Relaxed structures: BaAl2S2Se2

One point defect at a time was put into BaAl2S2Se2: Se vacancy; Li interstitial. The perfect cell has 42 atoms. Its lattice was held, and the atoms relaxed.

A neutral Se vacancy in BaAl2S2Se2 (Cccm), 42-atom cell, relaxed in HSE06:
41
Lattice="9.1264 -5.6558 0 -9.1264 -5.6558 0 0 0 -11.2405" pbc="T T T"
S 1.418 -10.197 -11.196
Al -3.078 -8.585 -11.194
Al 2.994 -8.589 -11.238
Al 0.049 -8.378 -11.238
S -4.453 -6.772 -11.22
S 1.624 -6.77 -11.196
S -1.631 -4.54 -11.22
S 4.467 -4.537 -11.205
Al -0.051 -2.935 -11.224
Al -3.006 -2.726 -11.194
Al 3.093 -2.721 -11.224
S -1.425 -1.118 -11.205
Se -1.475 -8.471 -9.39
Se 4.517 -8.496 -9.39
Se 1.521 -2.828 -9.413
Ba -3.042 -5.656 -8.402
Ba 3.034 -5.647 -8.419
Ba 0.008 -0.009 -8.419
Se 4.612 -2.86 -7.44
Se -1.57 -2.795 -7.44
S -1.271 -10.18 -5.682
Al -2.875 -8.594 -5.667
Al 2.844 -8.582 -5.673
Al 0.198 -8.386 -5.673
S -1.482 -6.8 -5.686
S 4.313 -6.788 -5.682
S -4.602 -4.512 -5.686
Al -3.209 -2.718 -5.667
S 1.602 -4.526 -5.629
Al 0.016 -2.915 -5.636
Al 3.027 -2.741 -5.636
S 1.44 -1.13 -5.629
Se -4.483 -8.515 -3.859
Se -1.601 -2.797 -3.859
Se 1.521 -8.484 -3.63
Ba -3.042 -5.656 -2.853
Ba -0.005 -11.298 -2.815
Ba 3.047 -5.669 -2.815
Se -1.538 -8.486 -1.782
Se -4.546 -2.825 -1.782
Se 1.521 -2.828 -1.798

A neutral Se vacancy in BaAl2S2Se2 (Cccm), 42-atom cell, relaxed in PBEsol:
41
Lattice="9.0941 -5.5693 0 -9.0941 -5.5693 0 0 0 -10.9834" pbc="T T T"
S 1.413 -10.081 -10.952
S -4.434 -6.631 -10.967
S 1.618 -6.627 -10.952
S -1.629 -4.508 -10.967
Al -0.049 -2.892 -10.966
Al 3.081 -2.677 -10.966
Al -3.066 -8.462 -10.938
S 4.448 -4.51 -10.946
Al -2.997 -2.677 -10.938
S -1.417 -1.059 -10.946
Se 4.492 -8.372 -9.129
Se -1.461 -8.335 -9.129
Se 1.516 -2.785 -9.143
Ba -9.064 -5.561 -8.224
Ba -3.031 -5.569 -8.21
Ba 3.002 -5.577 -8.224
Se 4.594 -2.828 -7.325
Se -1.563 -2.741 -7.325
Al 2.842 -8.459 -5.552
Al 0.189 -8.249 -5.552
S -1.271 -10.06 -5.542
Al -2.874 -8.466 -5.533
S -1.488 -6.654 -5.547
S 4.303 -6.648 -5.542
S -4.574 -4.485 -5.547
S 1.594 -4.498 -5.497
Al 0.015 -2.872 -5.509
Al -3.189 -2.672 -5.533
Al 3.017 -2.698 -5.509
S 1.438 -1.072 -5.497
Se -4.474 -8.386 -3.716
Se -1.588 -2.752 -3.716
Se 1.516 -8.354 -3.505
Ba -3.031 -5.569 -2.79
Ba -0.004 -11.13 -2.747
Ba 3.035 -5.578 -2.747
Se -1.54 -8.363 -1.802
Se -4.523 -2.776 -1.802
Se 1.516 -2.785 -1.809
Al 2.985 -8.461 -0.015
Al 0.046 -8.247 -0.015

A neutral Se vacancy in BaAl2S2Se2 (Cccm), 42-atom cell, relaxed in r2SCAN:
41
Lattice="9.1261 -5.6391 0 -9.1261 -5.6391 0 0 0 -11.2545" pbc="T T T"
S 1.426 -10.176 -11.219
Al -3.078 -8.559 -11.208
S -4.459 -6.745 -11.234
S 1.616 -6.742 -11.219
S -1.625 -4.533 -11.234
S 4.473 -4.535 -11.216
Al -0.051 -2.92 -11.237
Al -3.006 -2.72 -11.208
Al 3.093 -2.719 -11.237
S -1.431 -1.104 -11.216
Se 4.513 -8.473 -9.404
Se -1.471 -8.445 -9.404
Se 1.521 -2.82 -9.425
Ba -9.1 -5.637 -8.425
Ba -3.042 -5.639 -8.413
Ba 3.016 -5.641 -8.425
Se 4.608 -2.857 -7.448
Se -1.566 -2.782 -7.448
S -1.282 -10.157 -5.688
Al -2.88 -8.565 -5.673
Al 2.849 -8.556 -5.687
Al 0.193 -8.361 -5.687
S -1.483 -6.769 -5.691
S 4.324 -6.76 -5.688
S -4.601 -4.51 -5.691
Al -3.204 -2.713 -5.673
S 1.594 -4.521 -5.63
Al 0.016 -2.901 -5.64
Al 3.026 -2.738 -5.64
S 1.448 -1.118 -5.63
Se -4.485 -8.491 -3.862
Se -1.599 -2.787 -3.862
Se 1.521 -8.459 -3.649
Ba -3.042 -5.639 -2.855
Ba -0.009 -11.268 -2.817
Ba 3.051 -5.649 -2.817
Se -1.539 -8.463 -1.784
Se -4.545 -2.815 -1.784
Se 1.521 -2.82 -1.799
Al 2.994 -8.56 -0.001
Al 0.048 -8.358 -0.001

A neutral Li interstitial in BaAl2S2Se2 (Cccm), 42-atom cell, spin-polarized, relaxed in HSE06:
43
Lattice="9.1264 -5.6558 0 -9.1264 -5.6558 0 0 0 -11.2405" pbc="T T T"
S 1.418 -10.189 -11.179
Al -3.088 -8.589 -11.197
Al 3.001 -8.594 -11.219
Al 0.046 -8.379 -11.197
S -4.46 -6.778 -11.179
S 1.625 -6.773 -11.23
S -1.637 -4.535 -11.162
S 4.459 -4.539 -11.23
Al -0.042 -2.949 -11.18
Al -3 -2.707 -11.18
Al 3.083 -2.717 -11.219
S -1.405 -1.121 -11.162
Se -1.521 -8.484 -9.385
Se 4.548 -8.492 -9.383
Se 1.537 -2.82 -9.383
Ba 3.042 -5.656 -8.469
Ba -0.01 -11.298 -8.417
Ba -3.032 -5.669 -8.417
Se 1.49 -8.435 -7.441
Se 4.594 -2.876 -7.441
Se -1.521 -2.828 -7.386
Al 3.082 -8.503 -5.673
S -4.488 -4.505 -5.655
Al 3.002 -2.809 -5.673
S 1.446 -1.151 -5.655
S -1.406 -10.197 -5.58
Al -2.992 -8.596 -5.592
Al -0.05 -8.371 -5.592
S -1.636 -6.771 -5.58
S 4.482 -6.731 -5.611
S 1.602 -4.581 -5.611
Al 0.034 -2.967 -5.573
Al -3.076 -2.689 -5.573
Li -6.084 -5.656 -4.237
Se 1.567 -8.555 -3.821
Se -4.609 -8.412 -3.821
Se -1.521 -2.828 -3.766
Ba 3.042 -5.656 -2.766
Ba -3.038 -5.648 -2.683
Ba -0.004 -0.007 -2.683
Se -1.521 -8.484 -1.768
Se 4.587 -8.455 -1.768
Se 1.498 -2.857 -1.768

A neutral Li interstitial in BaAl2S2Se2 (Cccm), 42-atom cell, spin-polarized, relaxed in PBEsol:
43
Lattice="9.0941 -5.5693 0 -9.0941 -5.5693 0 0 0 -10.9834" pbc="T T T"
S 1.403 -10.098 -10.959
Al 2.988 -8.493 -10.972
Al -3.08 -8.447 -10.951
Al 0.049 -8.26 -10.951
S -4.434 -6.61 -10.959
Al 3.075 -2.645 -10.972
S -1.605 -4.506 -10.908
Al -0.036 -2.884 -10.934
Al -2.996 -2.686 -10.934
S -1.426 -1.063 -10.908
Se -1.516 -8.354 -9.129
Se -4.569 -2.81 -9.123
Se 1.538 -2.759 -9.123
Ba 3.031 -5.569 -8.274
Ba -3.013 -5.581 -8.221
Ba 9.076 -5.557 -8.221
Se 1.485 -8.323 -7.32
Se -1.516 -2.785 -7.263
Se 4.578 -2.815 -7.32
Al 3.078 -8.402 -5.55
S 4.454 -6.597 -5.479
S -4.45 -4.494 -5.495
S 1.609 -4.541 -5.479
Al 2.985 -2.736 -5.55
S 1.419 -1.076 -5.495
S -1.431 -10.08 -5.445
Al -2.992 -8.439 -5.448
Al -0.039 -8.269 -5.448
S -1.6 -6.628 -5.445
Al 0.035 -2.925 -5.439
Al -3.066 -2.644 -5.439
Li -6.063 -5.569 -4.031
Se 1.588 -8.505 -3.666
Se -4.619 -8.203 -3.666
Se -1.516 -2.785 -3.621
Ba 3.031 -5.569 -2.709
Ba -2.902 -5.558 -2.647
Ba 8.965 -5.58 -2.647
Se -1.516 -8.354 -1.789
Se -4.53 -2.809 -1.799
Se 1.498 -2.761 -1.799
S 1.628 -6.647 0
S 4.435 -4.492 0

A neutral Li interstitial in BaAl2S2Se2 (Cccm), 42-atom cell, spin-polarized, relaxed in r2SCAN:
43
Lattice="9.1261 -5.6391 0 -9.1261 -5.6391 0 0 0 -11.2545" pbc="T T T"
S 1.425 -10.169 -11.199
Al -3.089 -8.558 -11.215
Al 3 -8.566 -11.234
Al 0.047 -8.359 -11.215
S -4.467 -6.748 -11.199
S 1.618 -6.745 -11.244
S -1.627 -4.531 -11.177
S 4.466 -4.533 -11.244
Al -0.042 -2.934 -11.195
Al -3 -2.706 -11.195
Al 3.084 -2.712 -11.234
S -1.415 -1.108 -11.177
Se -1.521 -8.459 -9.403
Se -4.579 -2.83 -9.397
Se 1.537 -2.809 -9.397
Ba 3.042 -5.639 -8.478
Ba -0.01 -11.265 -8.427
Ba -3.032 -5.652 -8.427
Se 1.491 -8.413 -7.445
Se 4.593 -2.865 -7.445
Se -1.521 -2.82 -7.397
Al 3.083 -8.474 -5.677
S -4.49 -4.498 -5.657
Al 3.001 -2.805 -5.677
S 1.448 -1.141 -5.657
S -1.415 -10.175 -5.586
Al -2.992 -8.564 -5.596
Al -0.05 -8.353 -5.596
S -1.627 -6.742 -5.586
S 4.488 -6.701 -5.619
S 1.596 -4.577 -5.619
Al 0.033 -2.957 -5.582
Al -3.075 -2.682 -5.582
Li -6.084 -5.639 -4.218
Se 1.568 -8.533 -3.823
Se -4.611 -8.385 -3.823
Se -1.521 -2.82 -3.774
Ba 3.042 -5.639 -2.771
Ba -3.02 -5.63 -2.694
Ba 9.104 -5.648 -2.694
Se -1.521 -8.459 -1.773
Se 4.587 -8.431 -1.77
Se 1.497 -2.847 -1.77
